Relaxed structures from a DFT study of HF adsorbed on bare Re(0001)

They can include metastable forms and reference structures, such as a clean host or a free molecule. Learned potentials proposed many of the starting structures, and made any amorphous part.

A slab (FHRe64), relaxed in r2SCAN+rVV10 with the first 32 atoms held:
66
Lattice="11.0061 0 0 -5.503 9.5315 0 0 0 24" pbc="T T F"
Re 0 1.589 5
Re 2.752 1.589 5
Re 5.503 1.589 5
Re 8.255 1.589 5
Re -1.376 3.971 5
Re 1.376 3.971 5
Re 4.127 3.971 5
Re 6.879 3.971 5
Re -2.752 6.354 5
Re 0 6.354 5
Re 2.752 6.354 5
Re 5.503 6.354 5
Re -4.127 8.737 5
Re -1.376 8.737 5
Re 1.376 8.737 5
Re 4.127 8.737 5
Re 1.376 0.794 7.226
Re 4.127 0.794 7.226
Re 6.879 0.794 7.226
Re 9.63 0.794 7.226
Re 0 3.177 7.226
Re 2.752 3.177 7.226
Re 5.503 3.177 7.226
Re 8.255 3.177 7.226
Re -1.376 5.56 7.226
Re 1.376 5.56 7.226
Re 4.127 5.56 7.226
Re 6.879 5.56 7.226
Re -2.752 7.943 7.226
Re 0 7.943 7.226
Re 2.752 7.943 7.226
Re 5.503 7.943 7.226
Re 0.001 1.588 9.519
Re 2.743 1.587 9.524
Re 5.501 1.59 9.514
Re 8.252 1.59 9.514
Re -1.378 3.974 9.514
Re 1.373 3.975 9.514
Re 4.124 3.974 9.516
Re 6.876 3.973 9.518
Re -2.753 6.355 9.514
Re -0.003 6.356 9.518
Re 2.749 6.356 9.518
Re 5.499 6.356 9.516
Re -4.13 8.745 9.525
Re -1.378 8.739 9.519
Re 1.373 8.739 9.518
Re 4.123 8.738 9.515
Re 1.373 0.797 11.634
Re 4.138 0.793 11.604
Re 6.878 0.794 11.607
Re 9.622 0.794 11.598
Re -0.004 3.184 11.598
Re 2.76 3.183 11.6
Re 5.504 3.174 11.605
Re 8.254 3.177 11.605
Re -1.376 5.561 11.607
Re 1.376 5.559 11.606
Re 4.128 5.56 11.61
Re 6.882 5.561 11.605
Re -2.745 7.934 11.604
Re 0.001 7.942 11.609
Re 2.753 7.943 11.607
Re 5.502 7.933 11.6
H 2.312 0.198 14.002
F 1.529 0.7 14.146

A slab (FHRe64), relaxed in r2SCAN+rVV10 with the first 32 atoms held:
66
Lattice="11.0061 0 0 -5.503 9.5315 0 0 0 24" pbc="T T F"
Re 0 1.589 5
Re 2.752 1.589 5
Re 5.503 1.589 5
Re 8.255 1.589 5
Re -1.376 3.971 5
Re 1.376 3.971 5
Re 4.127 3.971 5
Re 6.879 3.971 5
Re -2.752 6.354 5
Re 0 6.354 5
Re 2.752 6.354 5
Re 5.503 6.354 5
Re -4.127 8.737 5
Re -1.376 8.737 5
Re 1.376 8.737 5
Re 4.127 8.737 5
Re 1.376 0.794 7.226
Re 4.127 0.794 7.226
Re 6.879 0.794 7.226
Re 9.63 0.794 7.226
Re 0 3.177 7.226
Re 2.752 3.177 7.226
Re 5.503 3.177 7.226
Re 8.255 3.177 7.226
Re -1.376 5.56 7.226
Re 1.376 5.56 7.226
Re 4.127 5.56 7.226
Re 6.879 5.56 7.226
Re -2.752 7.943 7.226
Re 0 7.943 7.226
Re 2.752 7.943 7.226
Re 5.503 7.943 7.226
Re -0.003 1.595 9.52
Re 2.749 1.589 9.516
Re 5.5 1.59 9.517
Re 8.251 1.589 9.515
Re -1.374 3.97 9.519
Re 1.368 3.97 9.527
Re 4.125 3.973 9.516
Re 6.876 3.973 9.514
Re -2.753 6.357 9.515
Re -0.003 6.357 9.515
Re 2.749 6.356 9.517
Re 5.501 6.356 9.517
Re -4.129 8.739 9.516
Re -1.378 8.739 9.518
Re 1.373 8.739 9.518
Re 4.124 8.738 9.516
Re 1.381 0.788 11.6
Re 4.127 0.795 11.606
Re 6.878 0.793 11.608
Re 9.627 0.785 11.599
Re -0.007 3.174 11.63
Re 2.768 3.18 11.604
Re 5.503 3.177 11.608
Re 8.245 3.178 11.598
Re -1.378 5.567 11.6
Re 1.388 5.571 11.604
Re 4.128 5.561 11.61
Re 6.879 5.56 11.604
Re -2.749 7.943 11.608
Re 0.003 7.94 11.607
Re 2.751 7.943 11.61
Re 5.504 7.941 11.606
H 0.979 3.743 13.927
F 0.181 3.285 14.138

A slab (FHRe64), relaxed in r2SCAN+rVV10 with the first 32 atoms held:
66
Lattice="11.0061 0 0 -5.503 9.5315 0 0 0 24" pbc="T T F"
Re 0 1.589 5
Re 2.752 1.589 5
Re 5.503 1.589 5
Re 8.255 1.589 5
Re -1.376 3.971 5
Re 1.376 3.971 5
Re 4.127 3.971 5
Re 6.879 3.971 5
Re -2.752 6.354 5
Re 0 6.354 5
Re 2.752 6.354 5
Re 5.503 6.354 5
Re -4.127 8.737 5
Re -1.376 8.737 5
Re 1.376 8.737 5
Re 4.127 8.737 5
Re 1.376 0.794 7.226
Re 4.127 0.794 7.226
Re 6.879 0.794 7.226
Re 9.63 0.794 7.226
Re 0 3.177 7.226
Re 2.752 3.177 7.226
Re 5.503 3.177 7.226
Re 8.255 3.177 7.226
Re -1.376 5.56 7.226
Re 1.376 5.56 7.226
Re 4.127 5.56 7.226
Re 6.879 5.56 7.226
Re -2.752 7.943 7.226
Re 0 7.943 7.226
Re 2.752 7.943 7.226
Re 5.503 7.943 7.226
Re -0.002 1.591 9.517
Re 2.749 1.592 9.514
Re 5.5 1.591 9.517
Re 8.252 1.592 9.514
Re -1.378 3.973 9.519
Re 1.373 3.973 9.518
Re 4.124 3.973 9.516
Re 6.877 3.973 9.515
Re -2.753 6.355 9.516
Re -0.002 6.356 9.518
Re 2.748 6.354 9.515
Re 5.501 6.36 9.52
Re -4.135 8.736 9.523
Re -1.379 8.738 9.515
Re 1.373 8.738 9.515
Re 4.13 8.736 9.523
Re 1.383 0.803 11.602
Re 4.126 0.796 11.606
Re 6.881 0.795 11.605
Re 9.627 0.803 11.603
Re 0.002 3.175 11.61
Re 2.751 3.176 11.61
Re 5.504 3.175 11.607
Re 8.257 3.175 11.608
Re -1.374 5.559 11.606
Re 1.377 5.559 11.607
Re 4.125 5.551 11.599
Re 6.883 5.552 11.599
Re -2.742 7.945 11.601
Re 0.001 7.944 11.607
Re 2.743 7.945 11.598
Re 5.503 7.94 11.632
H 5.55 9.026 14.041
F 5.515 8.094 14.15

A slab (FHRe64), relaxed in rev-vdW-DF2 with the first 32 atoms held:
66
Lattice="11.06 0 0 -5.53 9.5782 0 0 0 24.1176" pbc="T T F"
Re 0 1.597 5.024
Re 2.765 1.597 5.024
Re 5.53 1.597 5.024
Re 8.295 1.597 5.024
Re -1.383 3.99 5.024
Re 1.383 3.99 5.024
Re 4.147 3.99 5.024
Re 6.913 3.99 5.024
Re -2.766 6.385 5.024
Re 0 6.385 5.024
Re 2.766 6.385 5.024
Re 5.53 6.385 5.024
Re -4.147 8.78 5.024
Re -1.383 8.78 5.024
Re 1.383 8.78 5.024
Re 4.147 8.78 5.024
Re 1.383 0.798 7.261
Re 4.147 0.798 7.261
Re 6.913 0.798 7.261
Re 9.677 0.798 7.261
Re 0 3.193 7.261
Re 2.765 3.193 7.261
Re 5.53 3.193 7.261
Re 8.295 3.193 7.261
Re -1.383 5.587 7.261
Re 1.383 5.587 7.261
Re 4.147 5.587 7.261
Re 6.913 5.587 7.261
Re -2.766 7.982 7.261
Re 0 7.982 7.261
Re 2.765 7.982 7.261
Re 5.53 7.982 7.261
Re 0.002 1.595 9.562
Re 2.76 1.595 9.563
Re 5.529 1.596 9.56
Re 8.293 1.596 9.559
Re -1.384 3.992 9.559
Re 1.382 3.993 9.559
Re 4.147 3.992 9.56
Re 6.911 3.991 9.561
Re -2.767 6.386 9.56
Re -0.001 6.386 9.561
Re 2.764 6.386 9.561
Re 5.528 6.386 9.56
Re -4.149 8.786 9.57
Re -1.383 8.781 9.559
Re 1.381 8.781 9.561
Re 4.145 8.781 9.559
Re 1.384 0.805 11.679
Re 4.156 0.796 11.657
Re 6.915 0.795 11.663
Re 9.673 0.795 11.656
Re -0.002 3.198 11.655
Re 2.772 3.198 11.655
Re 5.533 3.192 11.661
Re 8.297 3.192 11.66
Re -1.381 5.586 11.663
Re 1.385 5.587 11.662
Re 4.149 5.586 11.664
Re 6.914 5.585 11.664
Re -2.757 7.967 11.66
Re 0 7.98 11.661
Re 2.77 7.98 11.662
Re 5.529 7.966 11.661
H -4.137 9.169 13.934
F 1.386 0.489 14.271

A slab (FHRe64), relaxed in vdW-DF2 with the first 32 atoms held:
66
Lattice="11.3362 0 0 -5.6681 9.8175 0 0 0 24.72" pbc="T T F"
Re 0 1.637 5.15
Re 2.835 1.637 5.15
Re 5.668 1.637 5.15
Re 8.503 1.637 5.15
Re -1.417 4.09 5.15
Re 1.417 4.09 5.15
Re 4.251 4.09 5.15
Re 7.085 4.09 5.15
Re -2.835 6.545 5.15
Re 0 6.545 5.15
Re 2.835 6.545 5.15
Re 5.668 6.545 5.15
Re -4.251 8.999 5.15
Re -1.417 8.999 5.15
Re 1.417 8.999 5.15
Re 4.251 8.999 5.15
Re 1.417 0.818 7.443
Re 4.251 0.818 7.443
Re 7.085 0.818 7.443
Re 9.919 0.818 7.443
Re 0 3.272 7.443
Re 2.835 3.272 7.443
Re 5.668 3.272 7.443
Re 8.503 3.272 7.443
Re -1.417 5.727 7.443
Re 1.417 5.727 7.443
Re 4.251 5.727 7.443
Re 7.085 5.727 7.443
Re -2.835 8.181 7.443
Re 0 8.181 7.443
Re 2.835 8.181 7.443
Re 5.668 8.181 7.443
Re 0 1.636 9.806
Re 2.831 1.636 9.806
Re 5.667 1.637 9.805
Re 8.501 1.637 9.805
Re -1.418 4.091 9.805
Re 1.416 4.092 9.805
Re 4.25 4.091 9.805
Re 7.083 4.091 9.805
Re -2.836 6.546 9.805
Re -0.002 6.546 9.805
Re 2.833 6.546 9.805
Re 5.667 6.546 9.805
Re -4.253 9.002 9.811
Re -1.418 9 9.804
Re 1.416 9 9.806
Re 4.249 9.001 9.805
Re 1.419 0.822 11.961
Re 4.257 0.816 11.952
Re 7.088 0.815 11.955
Re 9.918 0.816 11.952
Re 0 3.274 11.95
Re 2.839 3.274 11.951
Re 5.671 3.272 11.954
Re 8.504 3.272 11.953
Re -1.415 5.726 11.955
Re 1.419 5.727 11.955
Re 4.253 5.726 11.955
Re 7.087 5.726 11.956
Re -2.828 8.171 11.954
Re 0.001 8.18 11.954
Re 2.839 8.179 11.954
Re 5.668 8.171 11.955
H -4.244 9.371 14.511
F 1.42 0.38 14.974
